Relaxed surfaces of HgLa4N30Y26 (P4/mmm)

Miller indices refer to the conventional cell with roughly a = 4.9 Å, c = 40.5 Å. A slab's termination, or an adsorbate's site, needn't be the most stable one. Unless it was free, the lattice is the bulk crystal's, which may come from another functional.

A (001) slab (2 Hg, 8 La, 60 N and 52 Y atoms), relaxed in r2SCAN:
122
Lattice="6.9647 0 0 0 6.9647 0 0 0 56.0572" pbc="T T F"
Hg 0 0 7.956
La 1.743 1.743 10.8
La 5.222 1.743 10.8
La 1.743 5.222 10.8
La 5.222 5.222 10.8
N 0 0 11.089
N 3.482 0 11.066
N 0 3.482 11.066
N 3.482 3.482 11.066
Y 0 0 13.4
Y 3.482 0 13.396
N 1.742 1.742 13.375
N 5.222 1.742 13.375
Y 0 3.482 13.396
Y 3.482 3.482 13.397
N 1.742 5.222 13.375
N 5.222 5.222 13.375
N 0 0 15.841
N 3.482 0 15.838
Y 1.741 1.741 15.831
Y 5.223 1.741 15.831
N 0 3.482 15.838
N 3.482 3.482 15.839
Y 1.741 5.223 15.831
Y 5.223 5.223 15.831
Y 0 0 18.27
Y 3.482 0 18.27
N 1.741 1.741 18.268
N 5.223 1.741 18.268
Y 0 3.482 18.27
Y 3.482 3.482 18.27
N 1.741 5.223 18.268
N 5.223 5.223 18.268
N 0 0 20.71
N 3.482 0 20.71
Y 1.741 1.741 20.709
Y 5.224 1.741 20.709
N 0 3.482 20.71
N 3.482 3.482 20.71
Y 1.741 5.224 20.709
Y 5.224 5.224 20.709
Y 0 0 23.149
Y 3.482 0 23.149
N 1.741 1.741 23.149
N 5.224 1.741 23.149
Y 0 3.482 23.149
Y 3.482 3.482 23.149
N 1.741 5.224 23.149
N 5.224 5.224 23.149
N 0 0 25.589
N 3.482 0 25.589
Y 1.741 1.741 25.589
Y 5.224 1.741 25.589
N 0 3.482 25.589
N 3.482 3.482 25.589
Y 1.741 5.224 25.589
Y 5.224 5.224 25.589
Y 0 0 28.029
Y 3.482 0 28.029
N 1.741 1.741 28.029
N 5.224 1.741 28.029
Y 0 3.482 28.029
Y 3.482 3.482 28.029
N 1.741 5.224 28.029
N 5.224 5.224 28.029
N 0 0 30.468
N 3.482 0 30.468
Y 1.741 1.741 30.468
Y 5.224 1.741 30.468
N 0 3.482 30.468
N 3.482 3.482 30.468
Y 1.741 5.224 30.468
Y 5.224 5.224 30.468
Y 0 0 32.908
Y 3.482 0 32.908
N 1.741 1.741 32.908
N 5.224 1.741 32.908
Y 0 3.482 32.908
Y 3.482 3.482 32.908
N 1.741 5.224 32.908
N 5.224 5.224 32.908
N 0 0 35.347
N 3.482 0 35.348
Y 1.741 1.741 35.348
Y 5.224 1.741 35.348
N 0 3.482 35.348
N 3.482 3.482 35.347
Y 1.741 5.224 35.348
Y 5.224 5.224 35.348
Y 0 0 37.788
Y 3.482 0 37.787
N 1.741 1.741 37.789
N 5.224 1.741 37.789
Y 0 3.482 37.787
Y 3.482 3.482 37.788
N 1.741 5.224 37.789
N 5.224 5.224 37.789
N 0 0 40.218
N 3.482 0 40.219
Y 1.741 1.741 40.226
Y 5.224 1.741 40.226
N 0 3.482 40.219
N 3.482 3.482 40.217
Y 1.741 5.224 40.226
Y 5.224 5.224 40.226
Y 0 0 42.66
Y 3.482 0 42.661
N 1.74 1.74 42.682
N 5.225 1.74 42.682
Y 0 3.482 42.661
Y 3.482 3.482 42.657
N 1.74 5.225 42.682
N 5.225 5.225 42.682
N 0 0 44.992
N 3.482 0 44.991
N 0 3.482 44.991
N 3.482 3.482 44.968
La 1.74 1.74 45.258
La 5.225 1.74 45.258
La 1.74 5.225 45.258
La 5.225 5.225 45.258
Hg 3.482 3.482 48.101

A (100) slab (3 Hg, 12 La, 90 N and 78 Y atoms), relaxed in r2SCAN with the first 61 atoms held:
183
Lattice="4.9248 0 0 0 40.4172 0 0 0 27.952" pbc="T T F"
Hg 0 0 12.745
La 2.462 2.953 12.745
N 0 3.268 12.745
Y 0 5.572 12.745
N 2.462 5.562 12.745
N 0 8.024 12.745
Y 2.462 8.003 12.745
Y 0 10.443 12.745
N 2.462 10.45 12.745
N 0 12.892 12.745
Y 2.462 12.884 12.745
Y 0 15.326 12.745
N 2.462 15.33 12.745
N 0 17.77 12.745
Y 2.462 17.767 12.745
Y 0 20.209 12.745
N 2.462 20.209 12.745
N 0 22.648 12.745
Y 2.462 22.65 12.745
Y 0 25.092 12.745
N 2.462 25.087 12.745
N 0 27.525 12.745
Y 2.462 27.533 12.745
Y 0 29.974 12.745
N 2.462 29.967 12.745
N 0 32.393 12.745
Y 2.462 32.414 12.745
Y 0 34.845 12.745
N 2.462 34.855 12.745
N 0 37.15 12.745
La 2.462 37.464 12.745
La 0 2.953 15.207
N 2.462 3.245 15.207
N 0 5.562 15.207
Y 2.462 5.568 15.207
Y 0 8.003 15.207
N 2.462 8.019 15.207
Y 2.462 10.444 15.207
N 0 10.45 15.207
Y 0 12.884 15.207
N 2.462 12.891 15.207
N 0 15.33 15.207
Y 2.462 15.326 15.207
Y 0 17.767 15.207
N 2.462 17.769 15.207
N 0 20.209 15.207
Y 2.462 20.209 15.207
N 2.462 22.648 15.207
Y 0 22.65 15.207
N 0 25.087 15.207
Y 2.462 25.091 15.207
Y 0 27.533 15.207
N 2.462 27.527 15.207
N 0 29.967 15.207
Y 2.462 29.973 15.207
Y 0 32.414 15.207
N 2.462 32.398 15.207
Y 2.462 34.85 15.207
N 0 34.855 15.207
N 2.462 37.172 15.207
La 0 37.464 15.207
La 2.462 3.365 7.544
La 2.462 37.052 7.544
N 0 3.472 7.799
N 0 36.945 7.799
N 2.462 5.712 7.864
Y 0 5.763 7.912
Y 2.462 8.128 7.917
Y 0 10.518 7.923
Y 2.462 12.931 7.92
Y 0 15.352 7.918
Y 2.462 17.779 7.916
Y 0 20.209 7.916
Y 2.462 22.638 7.916
Y 0 25.065 7.918
Y 2.462 27.487 7.92
Y 0 29.899 7.923
Y 2.462 32.289 7.917
Y 0 34.654 7.912
N 2.462 34.705 7.864
N 0 8.137 7.959
N 2.462 10.519 7.961
N 0 12.938 7.962
N 2.462 15.356 7.961
N 0 17.782 7.959
N 2.462 20.209 7.959
N 0 22.635 7.959
N 2.462 25.061 7.961
N 0 27.48 7.962
N 2.462 29.898 7.961
N 0 32.281 7.959
Hg 0 0 8.325
N 2.462 3.277 10.039
N 2.462 37.14 10.039
La 0 2.957 10.105
La 0 37.461 10.105
N 0 5.64 10.245
N 0 34.777 10.245
Y 2.462 5.584 10.28
Y 0 8.049 10.313
N 2.462 8.063 10.272
N 0 10.493 10.29
Y 2.462 10.483 10.311
Y 0 12.913 10.307
N 2.462 12.916 10.285
N 0 15.347 10.284
Y 2.462 15.344 10.304
Y 0 17.776 10.303
N 2.462 17.777 10.282
N 0 20.209 10.282
Y 2.462 20.209 10.302
Y 0 22.641 10.303
N 2.462 22.641 10.282
N 0 25.071 10.284
Y 2.462 25.073 10.304
Y 0 27.504 10.307
N 2.462 27.501 10.285
N 0 29.925 10.29
Y 2.462 29.934 10.311
Y 0 32.368 10.313
N 2.462 32.355 10.272
Y 2.462 34.833 10.28
Hg 0 0 17.101
Y 2.462 8.049 17.639
Y 0 10.484 17.64
Y 2.462 12.914 17.644
Y 0 15.344 17.647
Y 2.462 17.776 17.649
Y 0 20.209 17.65
Y 2.462 22.641 17.649
Y 0 25.073 17.647
Y 2.462 27.503 17.644
Y 0 29.934 17.64
Y 2.462 32.368 17.639
Y 0 5.583 17.674
N 2.462 5.628 17.711
N 0 8.059 17.68
N 2.462 10.49 17.661
N 0 12.916 17.667
N 2.462 15.346 17.668
N 0 17.777 17.67
N 2.462 20.209 17.671
N 0 22.641 17.67
N 2.462 25.071 17.668
N 0 27.502 17.667
N 2.462 29.927 17.661
N 0 32.359 17.68
Y 0 34.835 17.674
N 2.462 34.79 17.711
La 2.462 2.956 17.864
N 0 3.272 17.935
N 0 37.145 17.935
La 2.462 37.461 17.864
Y 2.462 5.768 20.046
Y 0 8.132 20.034
N 2.462 8.141 19.99
N 0 10.521 19.99
Y 2.462 10.52 20.029
Y 0 12.932 20.032
N 2.462 12.938 19.989
N 0 15.356 19.991
Y 2.462 15.353 20.034
Y 0 17.78 20.036
N 2.462 17.782 19.993
N 0 20.209 19.993
Y 2.462 20.209 20.036
Y 0 22.638 20.036
N 2.462 22.636 19.993
N 0 25.061 19.991
Y 2.462 25.065 20.034
Y 0 27.486 20.032
N 2.462 27.479 19.989
N 0 29.896 19.99
Y 2.462 29.897 20.029
Y 0 32.285 20.034
N 2.462 32.276 19.99
Y 2.462 34.649 20.046
N 0 5.722 20.092
N 0 34.695 20.092
N 2.462 3.477 20.158
N 2.462 36.94 20.158
La 0 3.388 20.434
La 0 37.03 20.434

A (101) slab (3 Hg, 12 La, 90 N and 78 Y atoms), relaxed in r2SCAN with the first 98 atoms held:
183
Lattice="4.9248 0 0 0 40.7162 0 0 0 32.0358" pbc="T T F"
N 0 17.044 12.056
Y 2.462 17.041 12.056
Y 0 19.465 12.351
N 2.462 19.465 12.351
N 0 21.886 12.646
Y 2.462 21.888 12.647
La 0 2.038 12.709
N 2.462 2.328 12.744
Y 0 24.312 12.942
N 2.462 24.307 12.942
N 0 4.628 13.024
Y 2.462 4.633 13.025
N 0 26.727 13.236
Y 2.462 26.735 13.237
Y 0 7.051 13.319
N 2.462 7.067 13.321
Y 0 29.158 13.533
N 2.462 29.151 13.532
N 0 9.48 13.615
Y 2.462 9.474 13.615
N 0 31.56 13.825
Y 2.462 31.581 13.828
Y 0 11.896 13.91
N 2.462 11.902 13.911
Y 0 33.994 14.122
N 2.462 34.004 14.123
N 0 14.324 14.206
Y 2.462 14.32 14.205
N 0 36.281 14.401
La 2.462 36.593 14.439
Y 0 16.743 14.5
N 2.462 16.745 14.501
N 0 19.167 14.796
Y 2.462 19.167 14.796
Hg 0 39.525 14.796
Y 0 21.59 15.091
N 2.462 21.588 15.091
La 2.462 1.74 15.153
N 0 2.052 15.191
N 0 24.009 15.386
Y 2.462 24.014 15.386
Y 0 4.34 15.47
N 2.462 4.33 15.469
Y 0 26.437 15.682
N 2.462 26.431 15.681
N 0 6.774 15.766
Y 2.462 6.753 15.764
N 0 28.853 15.976
Y 2.462 28.86 15.977
Y 0 9.175 16.059
N 2.462 9.182 16.06
Y 0 31.283 16.272
N 2.462 31.267 16.27
N 0 11.606 16.355
Y 2.462 11.598 16.354
Y 0 14.022 16.649
N 2.462 14.026 16.65
N 0 33.706 16.567
Y 2.462 33.7 16.567
N 2.462 36.006 16.848
N 0 16.448 16.945
Y 2.462 16.445 16.945
La 0 36.296 16.883
Y 0 18.869 17.24
N 2.462 18.869 17.24
N 0 21.29 17.535
Y 2.462 21.292 17.535
La 0 1.442 17.597
N 2.462 1.732 17.633
Y 0 23.716 17.831
N 2.462 23.712 17.83
N 0 4.032 17.913
Y 2.462 4.038 17.913
N 0 26.131 18.125
Y 2.462 26.139 18.126
Y 0 6.455 18.208
N 2.462 6.471 18.21
Y 0 28.563 18.421
N 2.462 28.556 18.42
N 0 8.884 18.504
Y 2.462 8.878 18.503
N 0 30.964 18.714
Y 2.462 30.985 18.716
Y 0 11.301 18.799
N 2.462 11.307 18.799
Y 0 33.398 19.01
N 2.462 33.408 19.012
N 0 13.728 19.094
Y 2.462 13.724 19.094
N 0 35.686 19.289
La 2.462 35.998 19.327
Y 0 16.148 19.389
N 2.462 16.15 19.389
N 0 18.571 19.684
Y 2.462 18.571 19.684
Hg 0 38.929 19.684
Y 0 20.995 19.98
N 2.462 20.993 19.979
La 0 3.103 7.563
N 2.462 3.155 7.854
N 0 5.369 8.192
Y 2.462 5.417 8.244
Y 0 7.762 8.543
N 2.462 7.763 8.587
Y 2.462 10.13 8.837
N 0 10.124 8.876
Y 0 12.523 9.126
N 2.462 12.525 9.167
Y 2.462 14.923 9.41
N 0 14.929 9.454
Y 0 17.334 9.7
N 2.462 17.34 9.741
N 0 19.755 10.035
Y 2.462 19.753 9.995
La 2.462 2.37 10.071
N 0 2.667 10.053
Y 0 22.172 10.29
N 2.462 22.172 10.329
Hg 0 40.19 10.32
N 2.462 4.991 10.542
Y 0 4.946 10.578
N 0 24.589 10.623
Y 2.462 24.59 10.585
N 0 7.399 10.87
Y 2.462 7.39 10.912
Y 0 27.005 10.879
N 2.462 27.001 10.918
Y 0 9.807 11.206
N 2.462 9.813 11.182
N 0 29.417 11.208
Y 2.462 29.415 11.173
N 0 12.221 11.469
Y 2.462 12.219 11.495
Y 0 31.805 11.458
N 2.462 31.792 11.505
N 0 34.23 11.734
Y 0 14.633 11.784
N 2.462 14.634 11.755
Y 2.462 34.188 11.771
La 0 36.62 11.787
N 2.462 36.445 12.024
N 0 1.588 20.022
La 2.462 1.42 20.234
N 2.462 3.794 20.294
Y 0 3.85 20.262
N 0 23.398 20.28
Y 2.462 23.404 20.251
N 0 6.237 20.531
Y 0 25.817 20.541
Y 2.462 6.233 20.577
N 2.462 25.81 20.566
N 2.462 8.609 20.826
Y 2.462 28.229 20.83
Y 0 8.622 20.863
N 0 28.216 20.853
N 0 11.027 21.116
Y 0 30.644 21.124
Y 2.462 11.034 21.157
N 2.462 30.626 21.164
N 2.462 13.438 21.411
Y 0 13.448 21.452
N 0 33.033 21.493
Y 2.462 33.086 21.458
N 0 15.855 21.706
Y 2.462 15.866 21.746
Y 0 18.285 22.041
N 2.462 18.272 21.999
N 2.462 35.354 21.977
La 0 35.654 21.957
N 0 20.686 22.294
Y 2.462 20.704 22.336
Y 0 23.114 22.626
N 2.462 23.098 22.581
N 0 25.5 22.868
Y 2.462 25.513 22.91
Y 0 27.904 23.198
N 2.462 27.9 23.16
N 0 30.262 23.449
Y 2.462 30.272 23.493
Y 0 32.614 23.791
N 2.462 32.654 23.84
N 0 34.872 24.176
La 2.462 34.934 24.454

A (201) slab (5 Hg, 20 La, 150 N and 130 Y atoms), relaxed in r2SCAN with the first 114 atoms held:
305
Lattice="4.9248 0 0 0 80.9843 0 0 0 27.7496" pbc="T T F"
N 0 24.891 11.624
Y 2.462 24.895 11.624
Y 0 65.388 11.624
N 2.462 65.383 11.624
Y 0 27.332 11.773
N 2.462 27.326 11.772
N 0 67.816 11.772
Y 2.462 67.824 11.773
N 0 29.762 11.921
Y 2.462 29.768 11.921
Y 0 70.261 11.921
N 2.462 70.254 11.921
Y 0 32.204 12.069
N 2.462 32.189 12.068
N 0 72.676 12.068
Y 2.462 72.697 12.069
N 0 34.641 12.218
Y 2.462 34.635 12.218
Y 0 75.123 12.217
N 2.462 75.133 12.218
N 2.462 36.954 12.359
La 0 37.245 12.377
N 0 77.423 12.357
La 2.462 77.737 12.377
Hg 0 80.685 12.556
La 2.462 2.648 12.736
La 0 43.14 12.736
N 0 2.962 12.755
N 2.462 43.432 12.753
Y 0 5.262 12.895
N 2.462 5.252 12.894
N 0 45.744 12.894
Y 2.462 45.75 12.895
N 0 7.71 13.044
Y 2.462 7.689 13.043
Y 0 48.181 13.043
N 2.462 48.197 13.044
Y 0 10.124 13.191
N 2.462 10.132 13.192
N 0 50.624 13.192
Y 2.462 50.617 13.191
N 0 12.569 13.34
Y 2.462 12.561 13.34
Y 0 53.053 13.34
N 2.462 53.059 13.34
Y 0 14.998 13.488
N 2.462 15.002 13.488
N 0 55.494 13.488
Y 2.462 55.49 13.488
N 0 17.437 13.637
Y 2.462 17.435 13.637
Y 0 57.927 13.637
N 2.462 57.929 13.637
Y 0 19.872 13.785
N 2.462 19.872 13.785
N 0 60.364 13.785
Y 2.462 60.364 13.785
N 0 22.306 13.933
Y 2.462 22.309 13.933
Y 0 62.801 13.933
N 2.462 62.799 13.933
Y 0 24.746 14.082
N 2.462 24.741 14.082
N 0 65.233 14.082
Y 2.462 65.238 14.082
N 0 27.174 14.23
Y 2.462 27.182 14.23
Y 0 67.675 14.23
N 2.462 67.668 14.23
Y 0 29.619 14.379
N 2.462 29.612 14.378
N 0 70.104 14.378
Y 2.462 70.111 14.379
N 0 32.034 14.526
Y 2.462 32.055 14.527
Y 0 72.547 14.527
N 2.462 72.531 14.526
Y 0 34.481 14.675
N 2.462 34.491 14.676
N 0 74.983 14.676
Y 2.462 74.978 14.675
N 0 36.781 14.815
La 2.462 37.095 14.834
N 2.462 77.296 14.817
La 0 77.587 14.834
Hg 0 40.043 15.014
La 0 2.498 15.194
N 2.462 2.79 15.211
La 2.462 42.991 15.194
N 0 43.304 15.213
N 0 5.102 15.352
Y 2.462 5.108 15.353
Y 0 45.605 15.353
N 2.462 45.595 15.352
Y 0 7.539 15.501
N 2.462 7.555 15.502
Y 2.462 48.031 15.501
N 0 48.052 15.502
N 0 9.982 15.649
Y 2.462 9.975 15.649
Y 0 50.467 15.649
N 2.462 50.474 15.649
Y 0 12.411 15.797
N 2.462 12.417 15.798
N 0 52.911 15.798
Y 2.462 52.904 15.797
Y 2.462 14.848 15.946
N 0 14.852 15.946
Y 0 55.34 15.946
N 2.462 55.345 15.946
Y 0 17.285 16.094
N 2.462 17.287 16.095
N 0 57.78 16.095
Y 2.462 57.777 16.094
La 2.462 3.392 7.565
La 0 43.89 7.552
N 0 3.475 7.836
N 2.462 43.967 7.826
N 2.462 5.712 8.036
N 0 46.208 8.031
Y 0 5.751 8.08
Y 2.462 46.245 8.077
Y 2.462 8.11 8.234
Y 0 48.603 8.233
N 0 8.124 8.279
N 2.462 48.615 8.278
Y 0 10.494 8.385
N 2.462 10.5 8.424
N 0 50.992 8.423
Y 2.462 50.987 8.384
Y 2.462 12.902 8.528
Y 0 53.395 8.528
N 0 12.915 8.571
N 2.462 53.405 8.571
Y 0 15.319 8.673
N 2.462 15.331 8.716
N 0 55.821 8.716
Y 2.462 55.812 8.673
Y 2.462 17.742 8.819
Y 0 58.235 8.819
N 0 17.756 8.862
N 2.462 58.246 8.862
Y 0 20.169 8.967
N 2.462 20.183 9.009
N 0 60.673 9.008
Y 2.462 60.662 8.967
Y 2.462 22.594 9.111
Y 0 63.087 9.111
N 0 22.613 9.154
N 2.462 63.102 9.153
Y 0 25.024 9.256
N 2.462 25.046 9.296
N 0 65.534 9.295
Y 2.462 65.517 9.256
N 0 27.47 9.443
Y 2.462 27.454 9.402
Y 0 67.946 9.402
N 2.462 67.957 9.443
Y 2.462 70.371 9.55
Y 0 29.88 9.55
N 2.462 29.902 9.587
N 0 70.386 9.586
N 0 32.288 9.737
Y 2.462 32.283 9.691
La 2.462 37.111 9.742
Y 0 72.772 9.69
N 2.462 72.772 9.738
La 0 77.586 9.739
N 2.462 34.743 9.83
N 0 75.222 9.826
Y 0 34.683 9.864
Y 2.462 75.17 9.861
N 0 36.962 9.955
N 0 43.631 10.024
N 2.462 77.443 9.967
La 0 2.825 10.101
N 2.462 3.132 10.057
La 2.462 43.312 10.096
Y 2.462 5.424 10.434
N 0 5.478 10.403
Y 0 45.918 10.433
N 2.462 45.966 10.401
Y 0 7.883 10.62
N 2.462 7.9 10.584
N 0 48.39 10.581
Y 2.462 48.375 10.62
N 0 10.326 10.746
Hg 0 40.263 10.701
N 2.462 50.816 10.745
Y 2.462 10.313 10.766
Y 0 50.805 10.767
Y 0 12.738 10.91
N 2.462 12.746 10.889
N 0 53.238 10.887
Y 2.462 53.231 10.91
N 0 15.174 11.034
N 2.462 55.665 11.033
Y 2.462 15.165 11.054
Y 0 55.658 11.055
Y 0 17.594 11.2
N 2.462 17.602 11.179
N 0 58.093 11.178
Y 2.462 58.087 11.2
N 0 20.031 11.327
Y 2.462 20.025 11.346
Y 0 60.518 11.346
N 2.462 60.523 11.326
Y 0 22.459 11.493
N 2.462 22.462 11.469
N 0 62.954 11.468
Y 2.462 62.951 11.494
Y 2.462 19.718 16.225
Y 0 60.209 16.225
N 2.462 60.208 16.249
N 0 19.716 16.251
Y 0 22.15 16.372
N 2.462 22.146 16.392
N 0 62.637 16.391
Y 2.462 62.641 16.371
N 0 24.574 16.538
Y 2.462 24.579 16.516
Y 0 65.07 16.516
N 2.462 65.064 16.537
Y 0 27.007 16.661
N 2.462 27.003 16.684
N 0 67.491 16.682
Y 2.462 67.497 16.66
N 0 29.424 16.828
Y 2.462 29.434 16.805
Y 0 69.923 16.804
N 2.462 69.913 16.824
Y 2.462 72.353 16.95
Hg 0 80.471 16.861
Y 0 31.864 16.951
N 2.462 31.851 16.99
N 0 72.338 16.988
Y 2.462 34.321 17.134
Y 0 74.811 17.136
N 0 34.271 17.167
N 2.462 74.762 17.167
La 0 36.923 17.438
N 2.462 36.613 17.512
N 0 77.098 17.539
La 2.462 77.419 17.473
N 0 2.782 17.618
N 2.462 43.286 17.598
N 2.462 5.002 17.74
Y 0 5.06 17.706
N 0 45.513 17.746
Y 2.462 45.551 17.711
La 2.462 2.633 17.828
N 0 7.457 17.834
La 0 43.119 17.843
N 2.462 47.962 17.831
Y 2.462 7.46 17.879
Y 0 47.949 17.88
N 2.462 9.845 17.984
Y 0 9.862 18.019
N 0 50.349 17.984
Y 2.462 50.353 18.02
N 0 12.278 18.128
N 2.462 52.778 18.127
Y 2.462 12.287 18.168
Y 0 52.777 18.168
Y 0 14.715 18.316
N 2.462 14.703 18.275
N 0 55.201 18.275
Y 2.462 55.205 18.316
N 0 17.135 18.423
N 2.462 57.63 18.423
Y 2.462 17.149 18.463
Y 0 57.639 18.463
Y 0 19.579 18.608
N 2.462 19.566 18.565
N 0 60.059 18.565
Y 2.462 60.069 18.608
N 0 21.995 18.71
N 2.462 62.485 18.709
Y 2.462 22.003 18.752
Y 0 62.494 18.751
Y 0 24.427 18.898
N 2.462 24.422 18.855
N 0 64.909 18.854
Y 2.462 64.917 18.897
N 0 26.841 19.001
Y 2.462 26.845 19.043
Y 0 67.334 19.042
N 2.462 67.325 18.999
N 2.462 29.259 19.149
N 0 69.738 19.147
Y 0 29.255 19.187
Y 2.462 69.742 19.186
N 0 31.642 19.296
Y 2.462 31.643 19.338
Y 0 72.126 19.336
N 2.462 72.115 19.291
Y 0 34.009 19.488
N 2.462 34.056 19.536
N 0 74.522 19.537
Y 2.462 74.485 19.491
Hg 0 39.573 19.616
N 0 36.302 19.731
N 2.462 76.763 19.741
La 2.462 36.383 19.992
La 0 76.84 20.016
